Relaxed structures from a DFT study of the aqueous oxidation of the Ge-Ge bond of Ge(GeH3)(OH)2-GeH3 (a cluster model of germanium) by HOCl; 3 further explicit waters, multistep oxidation

They can include metastable forms and fragments. Learned potentials proposed many of the starting structures.

The reactants' complex (1 Cl, 3 Ge, 15 H and 6 O atoms, singlet), relaxed in B3LYP-D4 in a continuum of water:
25
pbc="F F F"
O 0.407 -0.248 -1.34
Ge 0.4 -0.936 0.372
O -0.512 0.311 1.355
Ge -0.94 -2.969 0.163
Ge 2.679 -0.888 1.247
O -1.947 0.322 -2.142
Cl -1.874 1.97 -2.577
O 0.525 2.785 0.914
O 1.933 1.994 -1.286
O -3.108 0.177 0.421
H -0.982 0.095 -1.849
H -1.473 0.29 1.121
H -1.56 -3.308 1.53
H -0.043 -4.131 -0.3
H -2.055 -2.731 -0.872
H 3.629 -1.5 0.202
H 3.082 0.569 1.536
H 2.739 -1.712 2.545
H 1.736 2.6 -2.016
H 1.073 3.012 1.68
H 0.125 1.903 1.134
H 1.471 2.379 -0.497
H -3.473 -0.707 0.578
H -2.824 0.168 -0.519
H 0.993 0.554 -1.401

The products' complex (1 Cl, 3 Ge, 15 H and 6 O atoms, singlet), relaxed in B3LYP-D4 in a continuum of water:
25
pbc="F F F"
O -1.309 -1.299 -0.047
Ge 0.394 -0.986 -0.594
O 1.392 -0.832 0.915
Ge 1.251 -2.551 -2.262
Ge 0.701 1.557 -2.647
O 0.261 0.74 -1.06
Cl -1.613 0.064 4.357
O -0.693 2.158 0.875
O 0.783 1.171 2.697
O -2.61 0.594 1.455
H -1.467 -2.235 0.158
H 1.678 -1.692 1.264
H 0.252 -2.571 -3.424
H 2.628 -2.041 -2.701
H 1.346 -3.917 -1.57
H 0.87 0.435 -3.679
H 2.002 2.324 -2.377
H -0.49 2.478 -2.936
H -1.554 1.618 1.094
H -0.053 1.873 1.643
H -0.311 1.682 0.058
H 0.087 0.804 3.299
H 1.069 0.4 2.147
H -2.236 -0.163 0.94
H -2.38 0.389 2.397

An intermediate (1 Cl, 3 Ge, 15 H and 6 O atoms, singlet), relaxed in B3LYP-D4 in a continuum of water:
25
pbc="F F F"
O -1.004 -1.882 0.357
Ge -1.193 -0.187 -0.329
O 1.206 -0.62 -0.844
Ge -0.403 1.593 1.161
Ge -1.394 -0.126 -2.767
O -3.093 -0.115 -0.023
Cl -3.589 -0.138 1.616
O 2.376 -0.893 1.637
O 2.128 1.663 -2.121
O 0.108 -1.897 2.856
H -0.278 -2.334 -0.102
H 1.677 -0.688 0.024
H -0.167 1.055 2.583
H 0.903 2.184 0.608
H -1.484 2.691 1.201
H -0.653 1.112 -3.302
H -2.879 -0.05 -3.166
H -0.759 -1.404 -3.341
H 1.605 -1.229 2.158
H 2.563 -0.017 2.008
H 1.462 1.811 -2.811
H 1.581 0.175 -1.288
H 1.962 2.369 -1.475
H -0.383 -1.897 1.995
H -0.293 -1.177 3.365
